Relaxed structures from a DFT study of Mg on Ga's site at the prismatic stacking fault on (11-20) in GaN (P63mc)

They can include metastable forms and reference structures, such as a clean host or a free molecule. Learned potentials proposed many of the starting structures, and made any amorphous part.

A guest at one site (Ga119MgN120, charge -1), relaxed in r2SCAN:
240
Lattice="10.3685 0 0 0 11.0286 0 -2.5921 0 24.0629" pbc="T T T"
Ga -0.007 0.919 0.73
N 3.224 0.919 0.726
Ga 5.177 0.919 0.732
N 8.408 0.919 0.73
N 0.632 4.596 0.73
Ga 2.585 4.597 0.731
N 5.816 4.596 0.732
Ga 7.77 4.596 0.732
Ga -0.007 6.434 0.732
N 3.224 6.434 0.73
Ga 5.178 6.434 0.733
N 8.408 6.434 0.731
N 0.632 10.11 0.73
Ga 2.585 10.11 0.73
N 5.816 10.11 0.731
Ga 7.77 10.11 0.732
N 0.632 1.839 2.319
Ga 2.585 1.839 2.316
N 5.817 1.839 2.32
Ga 7.77 1.839 2.323
Ga -0.006 3.677 2.324
N 3.225 3.677 2.319
Ga 5.178 3.676 2.325
N 8.409 3.677 2.322
N 0.632 7.352 2.322
Ga 2.586 7.353 2.324
N 5.817 7.352 2.323
Ga 7.77 7.353 2.325
Ga -0.006 9.191 2.324
N 3.225 9.19 2.318
Ga 5.178 9.19 2.324
N 8.409 9.191 2.321
Ga -0.006 0.918 3.914
N 3.226 0.919 3.897
Ga 5.179 0.918 3.914
N 8.41 0.92 3.909
N 0.633 4.595 3.911
Ga 2.587 4.597 3.915
N 5.818 4.595 3.912
Ga 7.771 4.596 3.918
Ga -0.005 6.433 3.917
N 3.226 6.435 3.911
Ga 5.179 6.432 3.918
N 8.41 6.435 3.913
N 0.634 10.108 3.911
Ga 2.588 10.11 3.914
N 5.818 10.108 3.911
Ga 7.771 10.11 3.917
N 0.633 1.836 5.499
Ga 2.587 1.841 5.491
N 5.822 1.836 5.499
Ga 7.774 1.84 5.508
Ga -0.003 3.673 5.509
N 3.227 3.68 5.5
Ga 5.181 3.672 5.51
N 8.412 3.68 5.505
N 0.635 7.349 5.505
N 5.82 7.349 5.506
Ga 2.589 7.354 5.51
Ga 7.773 7.355 5.511
Ga -0.002 9.188 5.51
N 3.228 9.19 5.498
Ga 5.18 9.188 5.51
N 8.412 9.193 5.503
Ga -0.002 0.907 7.097
N 3.23 0.923 7.052
Ga 5.178 0.908 7.092
N 8.416 0.925 7.089
N 0.637 4.588 7.094
Ga 2.588 4.605 7.096
N 5.821 4.587 7.095
Ga 7.772 4.606 7.099
Ga -0.004 6.422 7.099
N 3.228 6.439 7.094
Ga 5.178 6.421 7.099
N 8.413 6.441 7.096
N 0.639 10.1 7.092
Ga 2.592 10.118 7.097
N 5.821 10.1 7.094
Ga 7.772 10.12 7.098
N 0.65 1.834 8.67
Ga 2.604 1.837 8.671
N 5.842 1.836 8.664
Ga 7.778 1.854 8.694
Ga 0.006 3.653 8.697
N 3.24 3.678 8.672
Ga 5.184 3.651 8.698
N 8.428 3.682 8.679
N 0.649 7.345 8.68
N 5.833 7.345 8.679
Ga 2.595 7.372 8.702
Ga 7.778 7.373 8.7
Ga 0.009 9.177 8.704
N 3.237 9.188 8.671
Ga 5.178 9.174 8.702
N 8.431 9.192 8.673
N 3.277 0.941 10.155
Ga 5.181 0.92 10.228
N 8.425 0.973 10.238
N 0.659 4.538 10.248
N 5.844 4.537 10.248
Ga 2.603 4.568 10.248
Ga 7.787 4.577 10.248
Ga 0.011 6.447 10.248
Ga 5.191 6.446 10.247
N 3.251 6.475 10.245
N 8.436 6.488 10.248
N 5.861 10.047 10.238
N 0.658 10.059 10.244
Ga 7.791 10.097 10.242
Ga 0.011 0.947 10.259
Ga 2.609 10.118 10.257
Ga 7.78 0.932 12.097
N 0.589 0.981 12.091
Mg 2.636 0.975 12.091
N 5.832 0.975 12.093
N 3.248 4.535 12.101
N 8.439 4.54 12.095
Ga 0.016 4.577 12.103
Ga 5.19 4.576 12.102
Ga 2.606 6.45 12.1
Ga 7.785 6.447 12.099
N 0.662 6.488 12.094
N 5.843 6.489 12.095
N 3.285 9.958 12.054
N 8.427 10.048 12.091
Ga 0.011 10.131 12.103
Ga 5.183 10.076 12.084
Ga -0.003 1.854 13.633
Ga 7.777 3.658 13.648
Ga 0.006 7.38 13.642
Ga 5.181 7.376 13.646
Ga 2.602 9.179 13.617
Ga 7.778 9.174 13.642
N 8.41 1.837 13.672
Ga 5.174 1.858 13.659
Ga 2.603 3.649 13.672
N 0.65 3.687 13.671
N 5.84 3.69 13.666
N 3.239 7.338 13.675
N 8.429 7.346 13.663
N 0.651 9.198 13.661
N 5.84 9.194 13.668
N 3.271 1.879 13.761
Ga 7.774 0.907 15.249
Ga -0.002 4.61 15.247
Ga 5.177 4.609 15.246
N 8.415 4.591 15.25
N 0.635 6.447 15.248
N 5.824 6.444 15.248
Ga 7.773 6.424 15.246
Ga 0.005 10.127 15.241
N 3.228 10.102 15.243
Ga 5.178 10.124 15.241
N 8.42 10.101 15.246
N 0.636 0.932 15.251
Ga 2.597 0.923 15.251
N 5.831 0.922 15.259
N 3.229 4.609 15.268
Ga 2.586 6.43 15.255
Ga 0.001 1.842 16.831
Ga 5.177 1.839 16.834
N 8.415 1.838 16.842
N 0.638 3.682 16.84
Ga 2.594 3.672 16.838
N 5.82 3.68 16.838
Ga 7.773 3.673 16.832
Ga -0.002 7.361 16.832
N 3.229 7.358 16.846
Ga 5.181 7.359 16.832
N 8.412 7.352 16.838
N 0.637 9.197 16.839
Ga 2.591 9.196 16.828
N 5.821 9.195 16.838
Ga 7.774 9.192 16.829
N 3.228 1.836 16.87
N 0.633 0.922 18.435
Ga 2.587 0.919 18.438
N 5.82 0.921 18.435
Ga 7.772 0.92 18.425
N -1.958 4.596 18.431
Ga -0.003 4.598 18.424
N 3.227 4.598 18.438
Ga 5.179 4.597 18.424
N 0.634 6.437 18.431
Ga 2.588 6.436 18.427
N 5.819 6.436 18.431
Ga 7.772 6.434 18.424
N -1.958 10.11 18.43
Ga -0.004 10.113 18.424
N 3.227 10.11 18.434
Ga 5.18 10.113 18.424
N -1.959 1.84 20.023
Ga -0.006 1.84 20.018
N 3.226 1.84 20.033
Ga 5.178 1.839 20.019
N 0.633 3.678 20.022
Ga 2.587 3.677 20.02
N 5.818 3.678 20.022
Ga 7.771 3.678 20.017
N -1.959 7.353 20.021
Ga -0.005 7.354 20.017
N 3.226 7.354 20.025
Ga 5.179 7.354 20.017
N 0.633 9.192 20.021
Ga 2.587 9.191 20.017
N 5.818 9.192 20.022
Ga 7.771 9.192 20.016
N 0.632 0.92 21.613
Ga 2.585 0.92 21.615
N 5.817 0.92 21.614
Ga 7.77 0.92 21.609
N -1.96 4.597 21.612
Ga -0.006 4.597 21.609
N 3.225 4.597 21.616
Ga 5.178 4.596 21.61
N 0.632 6.435 21.612
Ga 2.586 6.435 21.611
N 5.817 6.435 21.613
Ga 7.77 6.435 21.609
N -1.96 10.11 21.612
Ga -0.006 10.111 21.608
N 3.224 10.11 21.614
Ga 5.178 10.11 21.609
N -1.961 1.839 23.203
Ga -0.007 1.839 23.2
N 3.224 1.84 23.206
Ga 5.177 1.839 23.203
N 0.632 3.677 23.202
Ga 2.585 3.677 23.204
N 5.816 3.677 23.204
Ga 7.769 3.677 23.202
N -1.96 7.353 23.203
Ga -0.007 7.353 23.202
N 3.224 7.353 23.205
Ga 5.178 7.353 23.202
N 0.632 9.191 23.202
Ga 2.585 9.191 23.202
N 5.816 9.191 23.203
Ga 7.769 9.191 23.201

A guest at one site (Ga119MgN120, charge -1), relaxed in r2SCAN:
240
Lattice="10.3685 0 0 0 11.0286 0 -2.5921 0 24.0629" pbc="T T T"
Ga -0.006 0.921 0.73
N 3.224 0.921 0.732
Ga 5.178 0.92 0.732
N 8.409 0.921 0.732
N 0.632 4.597 0.731
Ga 2.586 4.597 0.73
N 5.817 4.597 0.734
Ga 7.77 4.597 0.731
Ga -0.006 6.435 0.73
N 3.225 6.435 0.73
Ga 5.178 6.435 0.732
N 8.409 6.435 0.732
N 0.632 10.112 0.73
Ga 2.586 10.112 0.729
N 5.817 10.111 0.732
Ga 7.77 10.111 0.73
N 0.632 1.84 2.322
Ga 2.586 1.841 2.322
N 5.817 1.84 2.323
Ga 7.77 1.841 2.323
Ga -0.006 3.678 2.322
N 3.225 3.679 2.32
Ga 5.178 3.678 2.324
N 8.409 3.679 2.323
N 0.632 7.355 2.321
Ga 2.586 7.356 2.32
N 5.817 7.355 2.322
Ga 7.77 7.355 2.322
Ga -0.006 9.193 2.322
N 3.225 9.194 2.32
Ga 5.178 9.193 2.323
N 8.409 9.193 2.322
Ga -0.006 0.921 3.916
N 3.225 0.924 3.912
Ga 5.178 0.921 3.916
N 8.409 0.923 3.913
N 0.633 4.598 3.91
Ga 2.586 4.6 3.912
N 5.818 4.598 3.911
Ga 7.771 4.599 3.915
Ga -0.006 6.436 3.914
N 3.225 6.438 3.908
Ga 5.179 6.436 3.915
N 8.409 6.438 3.912
N 0.633 10.112 3.911
Ga 2.586 10.115 3.912
N 5.817 10.112 3.911
Ga 7.771 10.114 3.915
N 0.634 1.839 5.504
Ga 2.588 1.847 5.507
N 5.819 1.839 5.505
Ga 7.772 1.845 5.509
Ga -0.004 3.677 5.507
N 3.227 3.684 5.498
Ga 5.18 3.677 5.507
N 8.411 3.682 5.503
N 0.634 7.354 5.502
Ga 2.588 7.36 5.503
N 5.818 7.354 5.503
Ga 7.772 7.358 5.508
Ga -0.005 9.192 5.507
N 3.226 9.199 5.5
Ga 5.179 9.192 5.507
N 8.41 9.197 5.504
Ga -0.005 0.913 7.098
N 3.228 0.935 7.092
Ga 5.178 0.913 7.097
N 8.412 0.932 7.095
N 0.636 4.591 7.09
Ga 2.587 4.611 7.09
N 5.821 4.591 7.09
Ga 7.771 4.609 7.095
Ga -0.006 6.425 7.095
N 3.228 6.446 7.085
Ga 5.179 6.426 7.096
N 8.412 6.444 7.093
N 0.634 10.107 7.091
Ga 2.586 10.131 7.089
N 5.82 10.107 7.091
Ga 7.77 10.126 7.095
N 0.649 1.836 8.679
N 5.833 1.836 8.679
Ga 2.595 1.86 8.703
Ga 7.778 1.86 8.701
Ga 0.004 3.664 8.699
N 3.242 3.684 8.661
Ga 5.186 3.664 8.696
N 8.427 3.683 8.674
N 0.645 7.353 8.67
Ga 2.589 7.386 8.684
N 5.834 7.352 8.673
Ga 7.777 7.374 8.698
Ga -0.002 9.175 8.694
N 3.24 9.209 8.661
Ga 5.183 9.174 8.693
N 8.423 9.2 8.673
Ga 5.191 0.934 10.249
N 3.249 0.967 10.246
N 8.438 0.974 10.245
N 0.662 4.549 10.239
Ga 2.617 4.595 10.233
N 5.851 4.551 10.231
Ga 7.785 4.59 10.241
Ga 0.017 6.449 10.249
N 3.247 6.528 10.226
Ga 5.181 6.454 10.247
N 8.441 6.499 10.243
N 0.657 10.052 10.242
Ga 2.6 10.087 10.242
N 5.844 10.052 10.24
Ga 7.785 10.095 10.245
Ga 0.014 0.935 10.251
N 3.272 4.543 12.025
Ga 2.61 0.919 12.113
Ga 7.785 0.929 12.1
N 0.659 0.964 12.095
N 5.849 0.969 12.087
N 8.423 4.543 12.082
Ga 0.011 4.574 12.106
Ga 5.177 4.574 12.089
Ga 2.616 6.412 12.101
Ga 7.784 6.446 12.097
N 0.665 6.49 12.091
N 5.847 6.497 12.087
N 3.252 10.019 12.074
N 8.437 10.046 12.089
Ga 0.012 10.093 12.1
Ga 5.189 10.091 12.096
Ga 5.176 1.846 13.646
Ga 0.002 1.87 13.645
Ga 7.779 3.657 13.644
Ga 0.011 7.363 13.646
Ga 5.184 7.366 13.645
Ga 2.6 9.158 13.644
Ga 7.779 9.166 13.645
N 3.273 1.738 13.665
N 8.416 1.823 13.661
Mg 2.603 3.643 13.661
N 0.574 3.68 13.665
N 5.831 3.679 13.662
N 3.242 7.336 13.667
N 8.432 7.345 13.661
N 0.653 9.192 13.662
N 5.835 9.195 13.661
N 0.639 0.921 15.246
Ga 2.599 0.897 15.235
Ga 7.775 0.904 15.247
Ga -0.005 4.598 15.234
N 0.639 6.442 15.25
N 5.831 6.45 15.246
Ga 7.774 6.421 15.248
Ga 0.002 10.121 15.246
Ga 5.178 10.12 15.247
N 8.418 10.096 15.244
N 5.831 0.92 15.253
N 3.262 4.628 15.326
Ga 5.172 4.61 15.256
N 8.402 4.59 15.252
Ga 2.599 6.409 15.264
N 3.23 10.078 15.254
Ga 0.008 1.842 16.828
N 3.229 1.831 16.84
Ga 5.182 1.841 16.831
N 8.42 1.833 16.837
N 0.638 3.679 16.841
Ga 2.601 3.684 16.835
N 5.83 3.673 16.847
Ga 7.776 3.671 16.834
N 8.417 7.35 16.84
Ga 0.002 7.352 16.832
Ga 5.18 7.354 16.832
N 0.636 9.193 16.841
Ga 2.591 9.186 16.841
N 5.825 9.193 16.84
Ga 7.777 9.186 16.832
N 3.23 7.361 16.856
N 0.637 0.92 18.433
Ga 2.591 0.921 18.424
N 5.822 0.919 18.433
Ga 7.775 0.919 18.422
N -1.953 4.593 18.434
Ga 0.001 4.593 18.423
Ga 5.179 4.592 18.425
N 0.638 6.433 18.433
Ga 2.594 6.428 18.429
N 5.821 6.432 18.431
Ga 7.774 6.43 18.424
N -1.956 10.109 18.431
Ga -0.002 10.112 18.424
N 3.229 10.112 18.437
Ga 5.182 10.111 18.424
N 3.229 4.591 18.458
N -1.957 1.837 20.022
Ga -0.003 1.839 20.016
N 3.228 1.837 20.028
Ga 5.181 1.839 20.017
N 0.634 3.676 20.027
Ga 2.588 3.675 20.028
N 5.821 3.676 20.026
Ga 7.773 3.676 20.017
N -1.957 7.352 20.022
Ga -0.003 7.352 20.015
N 3.228 7.353 20.028
Ga 5.18 7.351 20.015
N 0.635 9.191 20.023
Ga 2.589 9.19 20.018
N 5.82 9.19 20.022
Ga 7.773 9.19 20.015
N 0.634 0.919 21.614
Ga 2.587 0.919 21.61
N 5.818 0.919 21.615
Ga 7.771 0.92 21.608
N -1.959 4.596 21.615
Ga -0.005 4.596 21.609
N 3.226 4.596 21.623
Ga 5.179 4.595 21.61
N 0.634 6.434 21.614
Ga 2.588 6.433 21.611
N 5.818 6.434 21.614
Ga 7.771 6.434 21.608
N -1.958 10.11 21.612
Ga -0.005 10.11 21.608
N 3.226 10.11 21.616
Ga 5.179 10.11 21.608
N -1.959 1.839 23.204
Ga -0.006 1.839 23.201
N 3.225 1.839 23.206
Ga 5.178 1.839 23.201
N 0.633 3.677 23.205
Ga 2.586 3.677 23.206
N 5.817 3.677 23.206
Ga 7.77 3.677 23.201
N -1.959 7.354 23.203
Ga -0.006 7.354 23.2
N 3.225 7.354 23.206
Ga 5.178 7.353 23.201
N 0.633 9.192 23.204
Ga 2.586 9.191 23.202
N 5.817 9.191 23.204
Ga 7.771 9.192 23.2

A guest at one site (Ga119MgN120, charge -1), relaxed in r2SCAN:
240
Lattice="10.3685 0 0 0 11.0286 0 -2.5921 0 24.0629" pbc="T T T"
Ga -0.006 0.919 0.73
N 3.224 0.919 0.733
Ga 5.178 0.919 0.734
N 8.409 0.919 0.734
N 0.632 4.596 0.732
Ga 2.586 4.595 0.729
N 5.817 4.596 0.735
Ga 7.77 4.595 0.729
Ga -0.006 6.434 0.729
N 3.224 6.434 0.732
Ga 5.178 6.433 0.731
N 8.409 6.433 0.733
N 0.632 10.11 0.732
Ga 2.586 10.11 0.729
N 5.817 10.109 0.735
Ga 7.77 10.11 0.73
N 0.632 1.838 2.324
Ga 2.585 1.838 2.321
N 5.816 1.838 2.327
Ga 7.77 1.838 2.323
Ga -0.007 3.676 2.322
N 3.224 3.677 2.323
Ga 5.178 3.676 2.323
N 8.408 3.677 2.324
N 0.632 7.352 2.323
Ga 2.585 7.353 2.321
N 5.816 7.352 2.325
Ga 7.77 7.353 2.322
Ga -0.007 9.19 2.321
N 3.224 9.191 2.323
Ga 5.178 9.19 2.323
N 8.408 9.191 2.324
Ga -0.007 0.918 3.914
N 3.224 0.92 3.912
Ga 5.177 0.918 3.916
N 8.408 0.92 3.914
N 0.632 4.594 3.914
Ga 2.585 4.596 3.914
N 5.816 4.594 3.915
Ga 7.77 4.596 3.915
Ga -0.007 6.432 3.914
N 3.224 6.434 3.912
Ga 5.177 6.432 3.915
N 8.408 6.434 3.914
N 0.632 10.108 3.913
Ga 2.585 10.11 3.914
N 5.816 10.108 3.914
Ga 7.77 10.11 3.915
N 0.632 1.835 5.505
Ga 2.586 1.841 5.505
N 5.817 1.835 5.506
Ga 7.77 1.841 5.508
Ga -0.006 3.673 5.507
N 3.224 3.679 5.505
Ga 5.178 3.673 5.508
N 8.409 3.679 5.506
N 0.632 7.349 5.505
N 5.817 7.349 5.506
Ga 2.586 7.355 5.505
Ga 7.77 7.355 5.507
Ga -0.006 9.188 5.507
N 3.224 9.193 5.504
Ga 5.178 9.187 5.508
N 8.409 9.193 5.506
Ga -0.008 0.908 7.096
N 3.226 0.927 7.089
Ga 5.176 0.907 7.096
N 8.41 0.927 7.095
N 0.633 4.587 7.095
Ga 2.584 4.605 7.095
N 5.817 4.586 7.096
Ga 7.768 4.606 7.097
Ga -0.008 6.421 7.095
N 3.225 6.44 7.091
Ga 5.176 6.421 7.095
N 8.409 6.44 7.095
N 0.633 10.102 7.094
Ga 2.585 10.122 7.094
N 5.818 10.101 7.095
Ga 7.769 10.121 7.096
N 0.645 1.833 8.676
N 5.83 1.832 8.677
Ga 2.591 1.853 8.693
Ga 7.774 1.855 8.698
Ga -0.002 3.657 8.698
N 3.237 3.68 8.676
Ga 5.182 3.656 8.699
N 8.422 3.681 8.679
N 0.644 7.347 8.675
N 5.83 7.346 8.675
Ga 2.589 7.373 8.69
Ga 7.774 7.371 8.696
Ga -0.002 9.172 8.697
N 3.237 9.194 8.671
Ga 5.181 9.171 8.697
N 8.422 9.195 8.676
Ga 0.008 0.932 10.248
Ga 5.19 0.929 10.246
N 3.25 0.961 10.227
N 8.435 0.972 10.241
N 0.656 4.541 10.243
N 5.839 4.54 10.245
Ga 2.6 4.585 10.245
Ga 7.781 4.581 10.248
Ga 0.005 6.449 10.246
Ga 5.188 6.45 10.246
N 3.248 6.496 10.235
N 8.432 6.49 10.243
N 5.843 10.048 10.242
N 0.657 10.051 10.243
Ga 2.6 10.09 10.248
Ga 7.784 10.093 10.249
Ga 2.606 0.947 12.092
Ga 7.786 0.932 12.098
N 0.655 0.978 12.085
N 5.852 0.97 12.083
N 8.435 4.542 12.088
Ga 0.01 4.581 12.101
N 3.246 4.564 12.084
Ga 5.186 4.586 12.103
Ga 7.784 6.449 12.1
N 0.654 6.493 12.087
Ga 2.598 6.453 12.093
N 5.844 6.494 12.088
N 3.249 10.045 12.085
Ga 0.017 10.099 12.104
Ga 5.189 10.096 12.101
N 8.441 10.051 12.089
N 3.271 1.874 13.574
Ga 5.176 1.861 13.633
Ga 2.602 3.649 13.634
Ga 7.778 3.659 13.645
Ga 0.006 7.376 13.648
Ga 5.182 7.375 13.645
Ga 7.779 9.172 13.646
Ga 0.001 1.848 13.661
N 8.415 1.838 13.651
N 0.65 3.683 13.655
N 5.84 3.691 13.657
N 3.241 7.333 13.65
N 8.429 7.345 13.659
N 0.651 9.194 13.66
Ga 2.605 9.17 13.662
N 5.842 9.192 13.652
N 0.566 0.93 15.242
Mg 2.611 0.912 15.245
N 5.817 0.93 15.242
Ga 7.772 0.908 15.248
Ga 0.006 4.604 15.247
N 3.23 4.585 15.243
Ga 5.179 4.606 15.247
N 8.421 4.588 15.242
N 0.642 6.443 15.242
Ga 2.596 6.418 15.248
N 5.824 6.445 15.242
Ga 7.775 6.421 15.248
N 3.262 10.015 15.242
Ga -0.002 10.14 15.248
Ga 5.17 10.113 15.248
N 8.404 10.094 15.242
Ga -0.001 1.835 16.819
Ga 5.173 1.848 16.842
N 8.403 1.841 16.843
N 0.639 3.683 16.838
Ga 2.602 3.665 16.846
N 5.831 3.691 16.835
Ga 7.777 3.675 16.833
N 3.23 7.332 16.847
N 8.418 7.346 16.835
Ga 0.005 7.359 16.832
Ga 5.181 7.358 16.834
N 0.64 9.192 16.835
Ga 2.602 9.184 16.819
N 5.831 9.19 16.844
Ga 7.778 9.187 16.833
N 3.261 1.881 16.914
N 0.638 0.923 18.432
Ga 2.601 0.933 18.423
N 5.83 0.917 18.438
Ga 7.776 0.918 18.425
N -1.952 4.596 18.432
Ga 0.002 4.596 18.423
N 3.23 4.609 18.447
Ga 5.179 4.598 18.423
N 0.636 6.437 18.432
Ga 2.59 6.434 18.433
N 5.825 6.436 18.432
Ga 7.776 6.432 18.424
N -1.948 10.108 18.43
Ga 0.007 10.115 18.42
N 3.229 10.108 18.432
Ga 5.181 10.113 18.423
N -1.953 1.839 20.025
Ga 0.001 1.838 20.013
N 3.228 1.837 20.048
Ga 5.178 1.836 20.016
N 0.638 3.677 20.023
Ga 2.594 3.673 20.018
N 5.821 3.676 20.022
Ga 7.774 3.675 20.014
N -1.956 7.354 20.022
Ga -0.002 7.356 20.015
N 3.229 7.358 20.029
Ga 5.182 7.355 20.015
N 0.637 9.192 20.023
Ga 2.591 9.196 20.014
N 5.822 9.192 20.024
Ga 7.775 9.193 20.013
N 0.634 0.919 21.617
Ga 2.588 0.919 21.618
N 5.821 0.92 21.617
Ga 7.773 0.92 21.607
N -1.957 4.596 21.613
Ga -0.003 4.595 21.606
N 3.227 4.597 21.619
Ga 5.18 4.595 21.606
N 0.635 6.434 21.614
Ga 2.589 6.435 21.609
N 5.819 6.434 21.614
Ga 7.772 6.434 21.606
N -1.957 10.11 21.614
Ga -0.003 10.111 21.607
N 3.227 10.11 21.619
Ga 5.18 10.111 21.608
N -1.959 1.839 23.206
Ga -0.006 1.839 23.2
N 3.226 1.839 23.215
Ga 5.179 1.838 23.201
N 0.633 3.677 23.205
Ga 2.587 3.677 23.202
N 5.818 3.677 23.205
Ga 7.771 3.677 23.199
N -1.959 7.353 23.204
Ga -0.005 7.353 23.199
N 3.226 7.353 23.208
Ga 5.179 7.353 23.2
N 0.633 9.19 23.205
Ga 2.587 9.19 23.201
N 5.818 9.19 23.206
Ga 7.771 9.191 23.199

A guest at one site (Ga119MgN120, charge -1), relaxed in r2SCAN:
240
Lattice="10.3685 0 0 0 11.0286 0 -2.5921 0 24.0629" pbc="T T T"
Ga -0.005 0.92 0.728
N 3.226 0.919 0.734
Ga 5.179 0.919 0.73
N 8.41 0.919 0.735
N 0.634 4.596 0.735
Ga 2.587 4.596 0.729
N 5.818 4.596 0.743
Ga 7.771 4.596 0.73
Ga -0.005 6.434 0.728
N 3.226 6.434 0.734
Ga 5.18 6.434 0.731
N 8.41 6.434 0.734
N 0.634 10.11 0.733
Ga 2.587 10.11 0.728
N 5.818 10.11 0.737
Ga 7.771 10.11 0.729
N 0.633 1.838 2.324
Ga 2.586 1.839 2.321
N 5.817 1.838 2.327
Ga 7.77 1.839 2.322
Ga -0.006 3.677 2.321
N 3.225 3.677 2.325
Ga 5.178 3.676 2.326
N 8.409 3.677 2.326
N 0.633 7.353 2.325
Ga 2.586 7.353 2.321
N 5.817 7.353 2.327
Ga 7.77 7.353 2.321
Ga -0.006 9.191 2.321
N 3.225 9.192 2.325
Ga 5.178 9.191 2.323
N 8.409 9.191 2.325
Ga -0.007 0.919 3.914
N 3.224 0.921 3.915
Ga 5.178 0.918 3.915
N 8.409 0.921 3.916
N 0.632 4.595 3.915
Ga 2.585 4.597 3.913
N 5.817 4.595 3.918
Ga 7.77 4.597 3.915
Ga -0.007 6.433 3.914
N 3.224 6.436 3.915
Ga 5.178 6.433 3.915
N 8.408 6.436 3.916
N 0.632 10.109 3.915
Ga 2.586 10.112 3.914
N 5.816 10.109 3.916
Ga 7.77 10.111 3.914
N 0.632 1.836 5.507
Ga 2.586 1.842 5.506
N 5.816 1.836 5.508
Ga 7.77 1.842 5.507
Ga -0.006 3.675 5.506
N 3.224 3.68 5.505
Ga 5.178 3.674 5.508
N 8.409 3.68 5.508
N 0.632 7.351 5.507
Ga 2.586 7.357 5.506
N 5.816 7.351 5.508
Ga 7.77 7.356 5.508
Ga -0.006 9.189 5.507
N 3.224 9.195 5.507
Ga 5.178 9.189 5.508
N 8.408 9.194 5.508
Ga -0.009 0.909 7.095
N 3.225 0.928 7.095
Ga 5.176 0.908 7.096
N 8.409 0.928 7.097
N 0.632 4.589 7.095
Ga 2.583 4.609 7.091
N 5.817 4.589 7.096
Ga 7.768 4.608 7.095
Ga -0.009 6.424 7.095
N 3.224 6.443 7.095
Ga 5.176 6.423 7.096
N 8.409 6.443 7.097
N 0.632 10.103 7.096
Ga 2.583 10.122 7.094
N 5.817 10.102 7.097
Ga 7.768 10.122 7.096
N 0.644 1.834 8.677
N 5.829 1.834 8.678
Ga 2.589 1.858 8.694
Ga 7.773 1.858 8.697
Ga -0.004 3.659 8.695
N 3.237 3.681 8.669
Ga 5.181 3.659 8.696
N 8.421 3.682 8.677
N 0.644 7.349 8.678
N 5.829 7.348 8.679
Ga 2.588 7.374 8.696
Ga 7.773 7.372 8.698
Ga -0.004 9.173 8.697
N 3.236 9.199 8.677
Ga 5.18 9.173 8.698
N 8.42 9.197 8.679
Ga 0.005 0.936 10.248
Ga 5.188 0.936 10.248
N 3.247 0.979 10.242
N 8.431 0.977 10.246
N 0.653 4.541 10.24
N 5.841 4.54 10.242
Ga 2.596 4.58 10.236
Ga 7.782 4.582 10.246
Ga 0.005 6.448 10.248
Ga 5.188 6.446 10.248
N 3.247 6.491 10.239
N 8.431 6.491 10.245
N 0.654 10.056 10.244
Ga 2.597 10.1 10.246
N 5.839 10.055 10.245
Ga 7.78 10.098 10.248
Ga 2.6 0.939 12.102
Ga 7.783 0.936 12.103
N 0.656 0.977 12.089
N 5.841 0.976 12.089
N 3.246 4.524 12.063
N 8.435 4.537 12.086
Ga 0.01 4.579 12.101
Ga 5.186 4.574 12.099
Ga 2.603 6.437 12.098
Ga 7.782 6.444 12.102
N 0.658 6.488 12.088
N 5.84 6.487 12.091
Ga 0.006 10.098 12.101
N 3.248 10.059 12.085
Ga 5.19 10.098 12.101
N 8.432 10.055 12.09
N 5.841 3.676 13.649
Ga 7.778 3.657 13.647
Ga 0.005 7.368 13.649
N 3.24 7.359 13.64
Ga 5.181 7.37 13.649
Ga 2.592 9.17 13.639
Ga 7.778 9.171 13.648
N 3.24 1.832 13.658
N 8.431 1.832 13.658
Ga 0.009 1.859 13.653
Ga 5.183 1.858 13.651
N 0.649 3.682 13.656
Ga 2.602 3.67 13.651
N 8.428 7.348 13.655
N 0.647 9.195 13.655
N 5.835 9.195 13.655
N 0.639 0.923 15.241
N 5.831 0.922 15.233
Ga 7.775 0.905 15.249
N 3.261 4.63 15.163
Ga 5.17 4.613 15.24
N 8.403 4.591 15.233
N 0.639 6.444 15.238
Ga 2.6 6.411 15.237
Ga 7.774 6.422 15.249
N 5.831 6.452 15.241
Ga 0.002 10.123 15.25
N 3.23 10.081 15.229
Ga 5.178 10.122 15.247
N 8.418 10.097 15.24
Ga 2.599 0.9 15.263
Ga -0.004 4.599 15.264
N 3.262 1.745 16.834
Ga 5.173 1.831 16.834
N 8.404 1.826 16.834
Ga 0 1.858 16.834
N 0.566 3.68 16.834
Mg 2.612 3.673 16.835
N 5.818 3.68 16.834
Ga 7.776 3.673 16.834
N 3.231 7.347 16.834
Ga 0.01 7.352 16.834
Ga 5.182 7.355 16.834
N 8.422 7.35 16.834
N 0.642 9.194 16.834
Ga 2.599 9.183 16.835
N 5.824 9.197 16.834
Ga 7.778 9.185 16.834
N 0.64 0.917 18.429
Ga 2.602 0.912 18.412
N 5.831 0.916 18.437
Ga 7.777 0.916 18.426
N -1.965 4.598 18.436
Ga -0.001 4.589 18.411
Ga 5.173 4.603 18.435
N 0.64 6.437 18.432
Ga 2.602 6.423 18.438
N 5.831 6.446 18.429
Ga 7.777 6.433 18.426
N -1.95 10.104 18.429
Ga 0.004 10.114 18.425
N 3.231 10.09 18.44
Ga 5.181 10.113 18.428
N 3.261 4.638 18.507
N -1.948 1.837 20.022
Ga 0.008 1.842 20.012
N 3.229 1.837 20.024
Ga 5.181 1.841 20.014
N 0.639 3.679 20.025
Ga 2.601 3.69 20.016
N 5.83 3.673 20.03
Ga 7.776 3.676 20.017
N -1.952 7.354 20.024
Ga 0.003 7.351 20.014
N 3.23 7.366 20.038
Ga 5.18 7.354 20.015
N 0.636 9.192 20.024
Ga 2.59 9.191 20.025
N 5.825 9.192 20.024
Ga 7.777 9.19 20.016
N 0.637 0.92 21.616
Ga 2.591 0.925 21.606
N 5.822 0.92 21.616
Ga 7.775 0.921 21.605
N -1.953 4.596 21.617
Ga 0.001 4.594 21.605
N 3.229 4.594 21.64
Ga 5.179 4.593 21.608
N 0.638 6.434 21.616
Ga 2.594 6.43 21.61
N 5.821 6.433 21.614
Ga 7.774 6.432 21.606
N -1.955 10.111 21.614
Ga -0.002 10.112 21.607
N 3.229 10.115 21.621
Ga 5.182 10.112 21.608
N -1.957 1.839 23.206
Ga -0.003 1.839 23.199
N 3.228 1.838 23.211
Ga 5.181 1.839 23.2
N 0.634 3.676 23.209
Ga 2.588 3.676 23.21
N 5.821 3.676 23.209
Ga 7.773 3.677 23.2
N -1.957 7.353 23.205
Ga -0.003 7.352 23.198
N 3.227 7.354 23.211
Ga 5.18 7.352 23.198
N 0.635 9.191 23.206
Ga 2.589 9.192 23.201
N 5.82 9.191 23.206
Ga 7.773 9.191 23.198
